Relaxed structures from a DFT study of an adlayer of CH3 on Pt(111)

They can include metastable forms and reference structures, such as a clean host or a free molecule. Learned potentials proposed many of the starting structures, and made any amorphous part.

A slab (C12H36Pt76), relaxed in rev-vdW-DF2 with the first 38 atoms held:
124
Lattice="12.1874 0 0 -6.0937 10.5546 0 0 0 22.5" pbc="T T F"
Pt 0 0 6
Pt 4.811 0.555 6
Pt 9.622 1.111 6
Pt 2.245 1.667 6
Pt 7.056 2.222 6
Pt -0.321 2.777 6
Pt 4.49 3.333 6
Pt 9.301 3.889 6
Pt 1.924 4.444 6
Pt 6.735 5 6
Pt -0.641 5.555 6
Pt 4.169 6.111 6
Pt -3.207 6.666 6
Pt 1.604 7.222 6
Pt 6.414 7.777 6
Pt -0.962 8.333 6
Pt 3.849 8.888 6
Pt -3.528 9.444 6
Pt 1.283 9.999 6
Pt 3.207 0.37 8.283
Pt 8.018 0.926 8.283
Pt 0.641 1.481 8.283
Pt 5.452 2.037 8.283
Pt 10.263 2.592 8.283
Pt 2.886 3.148 8.283
Pt 7.697 3.703 8.283
Pt 0.321 4.259 8.283
Pt 5.132 4.814 8.283
Pt -2.245 5.37 8.283
Pt 2.566 5.925 8.283
Pt 7.377 6.481 8.283
Pt 0 7.036 8.283
Pt 4.811 7.592 8.283
Pt -2.566 8.147 8.283
Pt 2.245 8.703 8.283
Pt -5.132 9.258 8.283
Pt -0.321 9.814 8.283
Pt 4.49 10.369 8.283
Pt 1.624 0.123 10.501
Pt 6.433 0.791 10.491
Pt 11.231 1.317 10.504
Pt 3.878 1.894 10.489
Pt 1.251 2.964 10.492
Pt 0.923 5.731 10.502
Pt 0.596 8.502 10.496
Pt 2.915 10.165 10.494
Pt 8.637 2.472 10.569
Pt 3.599 4.647 10.56
Pt 3.253 7.395 10.557
Pt 5.458 9.007 10.567
Pt -1.948 9.562 10.558
Pt 6.12 3.555 10.686
Pt -1.309 4.085 10.663
Pt 8.337 5.196 10.704
Pt 5.802 6.286 10.705
Pt -1.627 6.824 10.678
Pt -4.166 7.918 10.685
Pt 4.81 0.542 12.678
Pt 9.618 1.124 12.706
Pt 2.261 1.648 12.661
Pt 1.958 4.415 12.681
Pt 1.604 7.236 12.687
Pt 1.272 10.002 12.668
Pt 6.083 10.528 12.701
Pt 7.044 2.168 13.016
Pt -0.264 2.702 12.97
Pt 4.46 3.279 13.022
Pt -0.544 5.519 13.03
Pt 4.096 6.128 13.047
Pt -0.92 8.361 13.018
Pt 3.799 8.947 12.973
Pt -3.514 9.482 13.012
Pt 9.326 3.83 13.078
Pt 6.691 5.01 13.125
Pt -3.152 6.633 13.114
Pt 6.407 7.82 13.08
C 6.993 1.577 15.01
C 0.123 2.208 14.962
C 4.05 2.88 15.022
C 0.167 5.475 14.992
C 3.397 6.175 15.011
C -0.503 8.761 15.017
C 3.429 9.449 14.963
C -3.451 10.077 15.004
H 3.367 0.33 15.141
H 6.279 0.76 15.144
H 1.193 2.021 15.12
C 9.458 3.401 15.101
H 1.052 4.832 15.076
H 2.515 6.82 15.099
C 6.282 8.256 15.102
H 2.362 9.648 15.121
H -0.44 1.304 15.235
H 2.978 2.997 15.227
C 6.465 5.099 15.178
C -2.915 6.551 15.166
H 0.573 8.657 15.213
H 4.003 10.348 15.232
H 7.987 1.246 15.325
H 4.356 1.857 15.262
H 9.733 2.352 15.252
H 3.134 5.163 15.33
H 0.429 6.487 15.311
H 6.016 9.307 15.251
H -0.82 9.778 15.264
H -4.441 10.423 15.315
H 5.41 5.145 15.426
H -1.861 6.476 15.41
H -1.974 4.048 15.543
H 5.519 7.617 15.544
H 6.665 2.436 15.604
H -0.199 3.05 15.579
H 4.627 3.576 15.636
H 8.49 3.593 15.561
H 6.902 4.2 15.616
H -0.621 5.073 15.636
H 8.757 5.679 15.558
H 6.958 5.986 15.564
H -3.324 7.464 15.602
H -1.065 8.052 15.63
H 7.248 8.056 15.564
H 3.744 8.605 15.582
H -3.137 9.215 15.6
H 4.19 6.573 15.65

A slab (C12H36Pt76), relaxed in rev-vdW-DF2 with the first 38 atoms held:
124
Lattice="12.1874 0 0 -6.0937 10.5546 0 0 0 22.5" pbc="T T F"
Pt 0 0 6
Pt 4.811 0.555 6
Pt 9.622 1.111 6
Pt 2.245 1.667 6
Pt 7.056 2.222 6
Pt -0.321 2.777 6
Pt 4.49 3.333 6
Pt 9.301 3.889 6
Pt 1.924 4.444 6
Pt 6.735 5 6
Pt -0.641 5.555 6
Pt 4.169 6.111 6
Pt -3.207 6.666 6
Pt 1.604 7.222 6
Pt 6.414 7.777 6
Pt -0.962 8.333 6
Pt 3.849 8.888 6
Pt -3.528 9.444 6
Pt 1.283 9.999 6
Pt 3.207 0.37 8.283
Pt 8.018 0.926 8.283
Pt 0.641 1.481 8.283
Pt 5.452 2.037 8.283
Pt 10.263 2.592 8.283
Pt 2.886 3.148 8.283
Pt 7.697 3.703 8.283
Pt 0.321 4.259 8.283
Pt 5.132 4.814 8.283
Pt -2.245 5.37 8.283
Pt 2.566 5.925 8.283
Pt 7.377 6.481 8.283
Pt 0 7.036 8.283
Pt 4.811 7.592 8.283
Pt -2.566 8.147 8.283
Pt 2.245 8.703 8.283
Pt -5.132 9.258 8.283
Pt -0.321 9.814 8.283
Pt 4.49 10.369 8.283
Pt 1.624 0.123 10.501
Pt 6.433 0.791 10.491
Pt 11.232 1.317 10.504
Pt 3.878 1.893 10.489
Pt 1.251 2.964 10.492
Pt 0.924 5.731 10.502
Pt 0.596 8.502 10.495
Pt 2.916 10.165 10.494
Pt 8.638 2.472 10.569
Pt 3.599 4.647 10.559
Pt 3.253 7.395 10.556
Pt 5.458 9.007 10.567
Pt -1.948 9.562 10.558
Pt 6.12 3.554 10.685
Pt -1.309 4.086 10.662
Pt 8.337 5.197 10.704
Pt 5.802 6.286 10.704
Pt -1.627 6.824 10.677
Pt -4.166 7.919 10.685
Pt 4.81 0.542 12.678
Pt 9.619 1.125 12.706
Pt 2.26 1.649 12.66
Pt 1.959 4.415 12.68
Pt 1.604 7.237 12.685
Pt 1.273 10.002 12.666
Pt 6.083 10.528 12.701
Pt 7.046 2.166 13.016
Pt -0.266 2.702 12.969
Pt 4.461 3.279 13.021
Pt -0.543 5.519 13.027
Pt 4.095 6.128 13.045
Pt -0.921 8.362 13.017
Pt 3.802 8.947 12.972
Pt -3.515 9.484 13.012
Pt 9.324 3.833 13.078
Pt 6.691 5.008 13.124
Pt -3.152 6.635 13.113
Pt 6.408 7.817 13.079
C 7.005 1.564 15.007
C 0.114 2.212 14.962
C 4.055 2.878 15.021
C 0.172 5.473 14.988
C 3.392 6.178 15.007
C -0.508 8.764 15.015
C 3.439 9.446 14.964
C -3.465 10.091 15.001
H 3.341 0.355 15.136
H 6.303 0.736 15.139
H 1.184 2.036 15.126
C 9.448 3.42 15.103
H 1.058 4.832 15.069
H 2.508 6.821 15.093
C 6.292 8.238 15.104
H 2.371 9.635 15.127
H -0.441 1.302 15.233
H 2.98 2.976 15.224
C 6.456 5.088 15.176
C -2.907 6.563 15.164
H 0.57 8.684 15.21
H 4.005 10.351 15.229
H 8.003 1.245 15.32
H 4.38 1.861 15.264
H 9.727 2.374 15.262
H 3.132 5.166 15.329
H 0.431 6.485 15.309
H 6.02 9.286 15.261
H -0.848 9.773 15.267
H -4.461 10.425 15.307
H 5.402 5.165 15.419
H -1.855 6.455 15.404
H -1.989 4.074 15.544
H 5.535 7.591 15.546
H 6.667 2.416 15.605
H -0.222 3.05 15.578
H 4.617 3.586 15.634
H 8.478 3.612 15.558
H 6.86 4.171 15.609
H -0.613 5.066 15.632
H 8.739 5.711 15.565
H 6.974 5.957 15.571
H 4.182 6.582 15.648
H -3.281 7.493 15.594
H -1.052 8.04 15.627
H 7.26 8.037 15.56
H 3.766 8.607 15.581
H -3.142 9.237 15.603

A slab (C12H36Pt76), relaxed in rev-vdW-DF2 with the first 38 atoms held:
124
Lattice="12.1874 0 0 -6.0937 10.5546 0 0 0 22.5" pbc="T T F"
Pt 0 0 6
Pt 4.811 0.555 6
Pt 9.622 1.111 6
Pt 2.245 1.667 6
Pt 7.056 2.222 6
Pt -0.321 2.777 6
Pt 4.49 3.333 6
Pt 9.301 3.889 6
Pt 1.924 4.444 6
Pt 6.735 5 6
Pt -0.641 5.555 6
Pt 4.169 6.111 6
Pt -3.207 6.666 6
Pt 1.604 7.222 6
Pt 6.414 7.777 6
Pt -0.962 8.333 6
Pt 3.849 8.888 6
Pt -3.528 9.444 6
Pt 1.283 9.999 6
Pt 3.207 0.37 8.283
Pt 8.018 0.926 8.283
Pt 0.641 1.481 8.283
Pt 5.452 2.037 8.283
Pt 10.263 2.592 8.283
Pt 2.886 3.148 8.283
Pt 7.697 3.703 8.283
Pt 0.321 4.259 8.283
Pt 5.132 4.814 8.283
Pt -2.245 5.37 8.283
Pt 2.566 5.925 8.283
Pt 7.377 6.481 8.283
Pt 0 7.036 8.283
Pt 4.811 7.592 8.283
Pt -2.566 8.147 8.283
Pt 2.245 8.703 8.283
Pt -5.132 9.258 8.283
Pt -0.321 9.814 8.283
Pt 4.49 10.369 8.283
Pt 6.421 0.781 10.486
Pt 11.241 1.302 10.51
Pt 3.841 1.869 10.497
Pt 1.254 2.93 10.546
Pt 3.552 4.675 10.504
Pt 0.904 5.724 10.5
Pt 0.593 8.495 10.493
Pt 2.916 10.163 10.489
Pt 1.659 0.17 10.587
Pt 8.645 2.454 10.569
Pt 6.151 3.567 10.565
Pt 3.251 7.413 10.56
Pt 5.471 9.028 10.571
Pt -1.948 9.553 10.562
Pt -1.302 4.068 10.671
Pt 8.351 5.199 10.702
Pt 5.805 6.305 10.686
Pt -1.631 6.82 10.692
Pt -4.166 7.931 10.682
Pt 4.807 0.53 12.681
Pt 9.611 1.095 12.701
Pt 4.547 3.369 12.703
Pt 1.922 4.441 12.678
Pt 1.598 7.213 12.689
Pt 1.275 10.001 12.659
Pt 6.106 10.518 12.718
Pt 2.341 1.738 12.948
Pt 7.012 2.172 12.976
Pt -0.28 2.651 13.015
Pt 4.1 6.12 13.017
Pt -0.896 8.345 13.03
Pt 3.779 8.926 12.981
Pt -3.483 9.453 13.03
Pt 9.3 3.797 13.067
Pt 6.696 5.025 13.096
Pt -0.579 5.499 13.052
Pt -3.164 6.608 13.121
Pt 6.395 7.83 13.083
C 2.833 2.344 14.898
C 6.643 1.714 14.973
C -0.176 1.972 14.995
H 3.898 2.61 14.998
C 3.472 5.958 14.999
C -0.305 8.737 14.992
C 3.33 9.37 14.969
H 0.626 1.246 15.139
H 5.638 1.287 15.098
C 9.319 3.217 15.063
C 6.35 4.999 15.137
C -0.039 5.425 15.059
H 2.479 6.404 15.132
C 6.2 8.342 15.086
C -3.291 9.735 15.073
H 2.353 9.862 15.056
H 9.273 2.126 15.153
H 2.223 3.21 15.178
H 0.82 4.758 15.201
C -3.05 6.449 15.18
H 0.71 8.357 15.165
H 6.091 9.427 15.198
H -0.323 9.812 15.195
H 7.39 0.99 15.32
H 11.063 1.508 15.271
H 3.439 4.902 15.289
H -2.414 10.354 15.282
H 5.53 4.311 15.364
H 0.229 6.427 15.401
H 4.105 10.034 15.371
H -4.197 10.225 15.443
H -1.949 3.58 15.521
H -2.884 5.416 15.468
H 6.095 6.001 15.477
H -2.214 7.052 15.534
H 5.31 7.859 15.491
H 3.304 8.425 15.523
H -3.174 8.761 15.547
H 2.613 1.504 15.562
H 6.713 2.637 15.553
H 0.017 2.857 15.615
H 8.448 3.634 15.564
H 7.264 4.684 15.639
H -0.896 5.058 15.63
H 4.198 6.484 15.626
H 8.197 6.792 15.61
H 7.093 8.021 15.622
H -1.01 8.232 15.661

A slab (C12H36Pt76), relaxed in rev-vdW-DF2 with the first 38 atoms held:
124
Lattice="12.1874 0 0 -6.0937 10.5546 0 0 0 22.5" pbc="T T F"
Pt 0 0 6
Pt 4.811 0.555 6
Pt 9.622 1.111 6
Pt 2.245 1.667 6
Pt 7.056 2.222 6
Pt -0.321 2.777 6
Pt 4.49 3.333 6
Pt 9.301 3.889 6
Pt 1.924 4.444 6
Pt 6.735 5 6
Pt -0.641 5.555 6
Pt 4.169 6.111 6
Pt -3.207 6.666 6
Pt 1.604 7.222 6
Pt 6.414 7.777 6
Pt -0.962 8.333 6
Pt 3.849 8.888 6
Pt -3.528 9.444 6
Pt 1.283 9.999 6
Pt 3.207 0.37 8.283
Pt 8.018 0.926 8.283
Pt 0.641 1.481 8.283
Pt 5.452 2.037 8.283
Pt 10.263 2.592 8.283
Pt 2.886 3.148 8.283
Pt 7.697 3.703 8.283
Pt 0.321 4.259 8.283
Pt 5.132 4.814 8.283
Pt -2.245 5.37 8.283
Pt 2.566 5.925 8.283
Pt 7.377 6.481 8.283
Pt 0 7.036 8.283
Pt 4.811 7.592 8.283
Pt -2.566 8.147 8.283
Pt 2.245 8.703 8.283
Pt -5.132 9.258 8.283
Pt -0.321 9.814 8.283
Pt 4.49 10.369 8.283
Pt 1.607 0.218 10.493
Pt 11.216 1.309 10.505
Pt 8.333 5.162 10.496
Pt -1.56 6.844 10.502
Pt -4.213 7.956 10.475
Pt -1.873 9.606 10.502
Pt 6.455 0.754 10.564
Pt 3.816 1.885 10.565
Pt 8.646 2.45 10.574
Pt 6.047 3.492 10.577
Pt -1.255 4.045 10.566
Pt 1.03 5.739 10.584
Pt 5.729 6.307 10.577
Pt 5.407 9.034 10.563
Pt 2.849 10.132 10.582
Pt 1.292 2.969 10.664
Pt 3.522 4.633 10.681
Pt 3.204 7.397 10.698
Pt 0.655 8.491 10.654
Pt 4.794 0.557 12.709
Pt 9.587 1.095 12.71
Pt 6.736 5.002 12.731
Pt -0.59 5.55 12.737
Pt -3.219 6.678 12.663
Pt -3.524 9.427 12.661
Pt 6.083 10.532 12.697
Pt 2.23 1.565 13.021
Pt 7.114 2.272 12.989
Pt -0.383 2.693 13
Pt 4.476 3.275 13.036
Pt 9.334 3.995 12.964
Pt 6.464 7.796 12.974
Pt -1.021 8.285 12.975
Pt 1.199 10.009 13.018
Pt 1.879 4.393 13.069
Pt 4.228 6.084 13.074
Pt 1.641 7.222 13.086
Pt 3.859 8.937 13.061
C -2.676 4.688 14.933
C 2.272 0.85 14.983
C -0.769 2.235 15
C 7.423 2.508 15.03
C 7.025 7.933 14.975
C -1.636 8.1 14.96
C 4.094 9.53 15.04
C 0.671 10.181 15.023
H 5.89 0.279 15.127
H 10.42 1.796 15.12
C 4.485 2.965 15.085
C 1.476 4.324 15.098
H -1.744 5.252 15.081
C 4.696 5.979 15.093
H -2.55 7.504 15.056
H -4.344 8.65 15.105
H 1.438 0.158 15.156
H 3.216 0.328 15.182
H 8.659 5.336 15.178
H 5.712 5.589 15.229
C 1.745 7.26 15.151
H 5.093 9.95 15.2
H 4.664 1.907 15.299
H 8.412 2.118 15.298
H 7.356 3.567 15.291
H 0.535 4.844 15.311
H 7.353 6.944 15.32
H 3.35 10.292 15.293
H -0.025 1.52 15.357
H 1.395 3.287 15.417
H -1.815 9.104 15.365
H 0.415 9.207 15.421
H 3.516 3.255 15.488
H 5.277 3.576 15.516
H 2.55 6.616 15.485
H 0.793 6.894 15.548
H 4.631 6.979 15.521
H -0.835 7.602 15.517
H 1.944 8.273 15.485
H 6.155 8.261 15.549
H 7.618 0.055 15.557
H 6.651 1.949 15.551
H -0.708 3.17 15.562
H 9.507 3.803 15.574
H 2.29 4.821 15.627
H 3.99 5.304 15.577
H 2.189 1.711 15.655
H 3.945 8.647 15.673

A slab (C13H39Pt76), relaxed in rev-vdW-DF2 with the first 38 atoms held:
128
Lattice="12.1874 0 0 -6.0937 10.5546 0 0 0 22.5" pbc="T T F"
Pt 0 0 6
Pt 4.811 0.555 6
Pt 9.622 1.111 6
Pt 2.245 1.667 6
Pt 7.056 2.222 6
Pt -0.321 2.777 6
Pt 4.49 3.333 6
Pt 9.301 3.889 6
Pt 1.924 4.444 6
Pt 6.735 5 6
Pt -0.641 5.555 6
Pt 4.169 6.111 6
Pt -3.207 6.666 6
Pt 1.604 7.222 6
Pt 6.414 7.777 6
Pt -0.962 8.333 6
Pt 3.849 8.888 6
Pt -3.528 9.444 6
Pt 1.283 9.999 6
Pt 3.207 0.37 8.283
Pt 8.018 0.926 8.283
Pt 0.641 1.481 8.283
Pt 5.452 2.037 8.283
Pt 10.263 2.592 8.283
Pt 2.886 3.148 8.283
Pt 7.697 3.703 8.283
Pt 0.321 4.259 8.283
Pt 5.132 4.814 8.283
Pt -2.245 5.37 8.283
Pt 2.566 5.925 8.283
Pt 7.377 6.481 8.283
Pt 0 7.036 8.283
Pt 4.811 7.592 8.283
Pt -2.566 8.147 8.283
Pt 2.245 8.703 8.283
Pt -5.132 9.258 8.283
Pt -0.321 9.814 8.283
Pt 4.49 10.369 8.283
Pt 1.579 0.237 10.545
Pt 6.418 0.721 10.485
Pt 6.058 3.507 10.482
Pt 8.416 5.16 10.543
Pt 5.727 6.279 10.478
Pt -4.132 7.918 10.477
Pt 5.44 9.118 10.485
Pt -1.899 9.582 10.49
Pt 3.793 1.902 10.551
Pt 8.749 2.41 10.566
Pt 3.166 7.367 10.56
Pt 0.643 8.487 10.644
Pt 2.856 10.21 10.557
Pt 11.252 1.313 10.66
Pt 1.275 2.988 10.692
Pt -1.242 4.07 10.696
Pt 3.494 4.637 10.665
Pt 0.955 5.731 10.695
Pt -1.57 6.814 10.664
Pt 6.413 7.771 12.626
Pt 4.769 0.572 12.657
Pt 7.087 2.247 12.657
Pt 6.754 4.995 12.656
Pt 3.831 8.883 12.697
Pt -3.538 9.443 12.663
Pt 9.645 1.053 13.031
Pt 2.274 1.621 13.048
Pt 4.564 3.324 12.99
Pt 9.27 3.877 13.048
Pt 4.236 6.144 12.99
Pt -3.271 6.681 12.976
Pt -1.011 8.354 13.016
Pt 1.208 10.087 12.955
Pt 6.107 10.471 12.991
Pt -0.309 2.761 13.084
Pt 1.982 4.447 13.091
Pt -0.643 5.576 13.11
Pt 1.626 7.287 13.054
C 6.808 0.237 14.863
C -3.92 6.939 14.941
C 6.18 9.736 14.944
H 5.726 0.242 15.01
C 2.591 1.101 15.037
H 7.176 1.255 15.012
C 5.162 3.187 14.981
C 8.68 3.869 15.037
C 4.842 6.456 14.962
C -1.378 8.681 15.037
H 6.953 8.974 15.05
C 9.631 0.62 15.066
C -0.317 2.611 15.142
H 6.105 3.721 15.134
C 2.236 4.438 15.142
H 7.225 6.638 15.059
H 5.412 7.383 15.057
C 1.944 7.665 15.066
H 2.464 0.023 15.17
H 7.862 4.576 15.19
C -0.725 5.717 15.17
H -3.806 7.989 15.222
H 2.844 8.275 15.21
H 5.21 9.307 15.21
H -1.999 9.574 15.164
H 3.189 10.151 15.224
H 3.599 1.388 15.342
H 5.31 2.142 15.259
H 8.331 2.875 15.322
H 5.461 5.613 15.282
H -0.055 1.595 15.413
H 3.128 5.002 15.395
H 10.629 0.722 15.464
H -1.312 2.848 15.515
H 2.355 3.411 15.483
H -1.728 6.01 15.457
H -0.015 6.466 15.516
H -1.882 7.824 15.462
H 1.084 8.193 15.474
H 0.329 0.003 15.626
H 8.967 1.316 15.579
H 1.85 1.623 15.65
H 0.431 3.279 15.555
H 4.378 3.629 15.6
H -0.51 4.745 15.603
H 1.363 4.904 15.597
H -3.311 6.318 15.602
H 3.961 6.54 15.599
H 2.062 6.709 15.575
H -0.431 8.83 15.552
H 1.194 10.117 15.58
H 9.538 4.162 15.651

A slab (C13H39Pt76), relaxed in rev-vdW-DF2 with the first 38 atoms held:
128
Lattice="12.1874 0 0 -6.0937 10.5546 0 0 0 22.5" pbc="T T F"
Pt 0 0 6
Pt 4.811 0.555 6
Pt 9.622 1.111 6
Pt 2.245 1.667 6
Pt 7.056 2.222 6
Pt -0.321 2.777 6
Pt 4.49 3.333 6
Pt 9.301 3.889 6
Pt 1.924 4.444 6
Pt 6.735 5 6
Pt -0.641 5.555 6
Pt 4.169 6.111 6
Pt -3.207 6.666 6
Pt 1.604 7.222 6
Pt 6.414 7.777 6
Pt -0.962 8.333 6
Pt 3.849 8.888 6
Pt -3.528 9.444 6
Pt 1.283 9.999 6
Pt 3.207 0.37 8.283
Pt 8.018 0.926 8.283
Pt 0.641 1.481 8.283
Pt 5.452 2.037 8.283
Pt 10.263 2.592 8.283
Pt 2.886 3.148 8.283
Pt 7.697 3.703 8.283
Pt 0.321 4.259 8.283
Pt 5.132 4.814 8.283
Pt -2.245 5.37 8.283
Pt 2.566 5.925 8.283
Pt 7.377 6.481 8.283
Pt 0 7.036 8.283
Pt 4.811 7.592 8.283
Pt -2.566 8.147 8.283
Pt 2.245 8.703 8.283
Pt -5.132 9.258 8.283
Pt -0.321 9.814 8.283
Pt 4.49 10.369 8.283
Pt 1.641 0.222 10.473
Pt 11.18 1.295 10.475
Pt 1.359 2.967 10.548
Pt -1.338 4.063 10.488
Pt 0.999 5.707 10.534
Pt -1.639 6.852 10.495
Pt -4.2 7.904 10.548
Pt 0.688 8.542 10.533
Pt 5.446 9.015 10.484
Pt -1.888 9.686 10.485
Pt 3.18 7.344 10.581
Pt 2.855 10.227 10.557
Pt 6.423 0.776 10.676
Pt 3.898 1.877 10.677
Pt 8.627 2.425 10.67
Pt 6.097 3.528 10.688
Pt 3.562 4.613 10.688
Pt 8.309 5.17 10.666
Pt 5.758 6.266 10.665
Pt -6.077 10.543 12.617
Pt -0.297 2.764 12.659
Pt -0.649 5.516 12.661
Pt -0.963 8.368 12.657
Pt 3.839 8.88 12.689
Pt -3.515 9.435 12.657
Pt 1.508 7.194 12.944
Pt 4.805 0.512 13.046
Pt 9.709 1.082 12.981
Pt 2.211 1.607 12.985
Pt 9.373 3.886 13.035
Pt 1.89 4.398 13.036
Pt -3.154 6.714 12.992
Pt 6.421 7.841 12.985
Pt 1.347 9.986 13.038
Pt 7.081 2.22 13.08
Pt 4.479 3.341 13.11
Pt 6.771 5.04 13.086
Pt 4.141 6.163 13.053
C 10.387 0.772 14.932
C 0.651 7.116 14.852
H 11.438 1.049 15.024
C 1.67 1.173 14.951
C -2.199 3.899 15.024
H 0.109 6.181 15.006
C -2.729 7.158 14.983
H -0.047 7.944 14.999
C 6.462 8.521 14.958
C -1.568 10.542 15.035
H 1.41 0.119 15.063
C 7.217 2.136 15.136
H -1.324 3.255 15.15
C 1.437 4.252 15.059
C 6.911 5.256 15.136
C 3.971 6.627 15.065
H -2.736 8.24 15.148
H 5.937 9.475 15.052
C 1.718 9.756 15.071
H 0.82 1.795 15.241
C 4.327 3.334 15.171
H 0.354 4.17 15.194
H 3.892 7.711 15.21
H 2.426 8.939 15.23
H -2.59 10.189 15.192
H 4.171 10.275 15.207
H -1.948 4.915 15.335
H -1.742 6.777 15.25
H -4.687 8.643 15.278
H -0.883 9.74 15.314
H 8.228 1.847 15.4
H 6.878 6.31 15.387
H 8.23 0.114 15.468
H 6.511 1.395 15.513
H 3.571 2.613 15.459
H 1.922 3.383 15.483
H 4.037 4.324 15.521
H 7.858 4.839 15.476
H 3.084 6.144 15.47
H 2.517 1.387 15.608
H 9.81 1.405 15.614
H 5.276 3.032 15.599
H 7.021 3.117 15.552
H 9.17 3.51 15.637
H 6.069 4.74 15.594
H 1.793 5.144 15.572
H 4.858 6.252 15.576
H -3.492 6.683 15.603
H 1.479 7.198 15.564
H 5.955 7.795 15.595
H 0.783 9.536 15.587
H 4.706 0.875 15.651

A slab (C13H39Pt76), relaxed in rev-vdW-DF2 with the first 38 atoms held:
128
Lattice="12.1874 0 0 -6.0937 10.5546 0 0 0 22.5" pbc="T T F"
Pt 0 0 6
Pt 4.811 0.555 6
Pt 9.622 1.111 6
Pt 2.245 1.667 6
Pt 7.056 2.222 6
Pt -0.321 2.777 6
Pt 4.49 3.333 6
Pt 9.301 3.889 6
Pt 1.924 4.444 6
Pt 6.735 5 6
Pt -0.641 5.555 6
Pt 4.169 6.111 6
Pt -3.207 6.666 6
Pt 1.604 7.222 6
Pt 6.414 7.777 6
Pt -0.962 8.333 6
Pt 3.849 8.888 6
Pt -3.528 9.444 6
Pt 1.283 9.999 6
Pt 3.207 0.37 8.283
Pt 8.018 0.926 8.283
Pt 0.641 1.481 8.283
Pt 5.452 2.037 8.283
Pt 10.263 2.592 8.283
Pt 2.886 3.148 8.283
Pt 7.697 3.703 8.283
Pt 0.321 4.259 8.283
Pt 5.132 4.814 8.283
Pt -2.245 5.37 8.283
Pt 2.566 5.925 8.283
Pt 7.377 6.481 8.283
Pt 0 7.036 8.283
Pt 4.811 7.592 8.283
Pt -2.566 8.147 8.283
Pt 2.245 8.703 8.283
Pt -5.132 9.258 8.283
Pt -0.321 9.814 8.283
Pt 4.49 10.369 8.283
Pt 1.624 0.217 10.476
Pt 11.21 1.299 10.479
Pt 1.372 2.983 10.547
Pt -1.327 4.073 10.487
Pt 1.029 5.728 10.54
Pt -1.653 6.841 10.483
Pt -4.22 7.905 10.544
Pt 0.688 8.495 10.491
Pt -1.903 9.675 10.481
Pt 2.919 10.203 10.55
Pt 6.404 0.799 10.559
Pt 8.636 2.426 10.646
Pt 5.412 8.989 10.561
Pt 3.882 1.878 10.67
Pt 6.089 3.528 10.706
Pt 3.565 4.628 10.702
Pt 8.298 5.171 10.661
Pt 5.762 6.257 10.696
Pt 3.216 7.371 10.66
Pt -0.257 2.804 12.645
Pt -0.965 8.339 12.65
Pt 6.114 10.505 12.637
Pt -0.62 5.565 12.661
Pt -3.525 9.422 12.656
Pt 1.272 10.017 12.688
Pt 9.758 1.142 12.947
Pt 4.81 0.496 13.003
Pt 2.209 1.584 12.988
Pt 9.376 3.918 13.002
Pt 1.886 4.454 13.047
Pt -3.161 6.704 12.976
Pt 1.534 7.244 12.989
Pt 6.432 7.798 13.034
Pt 3.775 8.919 13.004
Pt 7.102 2.16 13.063
Pt 4.433 3.304 13.119
Pt 6.772 4.949 13.121
Pt 4.184 6.138 13.11
C 10.678 1.211 14.834
H 1.329 0.031 14.994
H 11.356 0.366 14.977
C 1.771 1.027 14.954
H -0.931 2.127 14.969
C -2.26 4.068 15.007
C 1.302 4.43 15.04
C -2.697 7.108 14.963
C 0.882 7.494 14.954
C 6.675 8.311 15.028
C 3.326 9.22 15.02
C -1.322 10.46 14.994
C 7.295 1.715 15.078
H -1.172 4.121 15.102
H -0.126 7.097 15.093
H -2.557 8.179 15.13
H 2.624 10.047 15.141
C 4.127 3.188 15.162
C 6.932 4.779 15.176
H 0.485 5.132 15.207
C 4.219 6.368 15.164
H -1.777 6.587 15.237
H 0.884 8.557 15.212
H -4.51 8.703 15.207
H -0.499 9.773 15.215
H -2.271 9.959 15.206
H 7.202 0.639 15.253
H 0.969 3.427 15.313
H 5.943 9.072 15.308
H 1.061 1.734 15.39
H 8.265 2.059 15.431
H 3.167 2.736 15.381
H 7.774 4.155 15.443
H -2.703 4.954 15.442
H 4.507 7.377 15.423
H 2.889 8.318 15.422
H 2.698 1.018 15.528
H 9.564 3.185 15.533
H 3.221 6.155 15.549
H 4.858 0.8 15.615
H 9.869 1.159 15.571
H 6.515 2.244 15.625
H 4.922 2.585 15.597
H 4.138 4.188 15.582
H 6.029 4.315 15.562
H 4.95 5.691 15.589
H 7.061 5.779 15.594
H -3.527 6.744 15.575
H 1.573 6.95 15.605
H 6.516 7.417 15.638
H 4.25 9.448 15.555
H 2.162 4.706 15.656
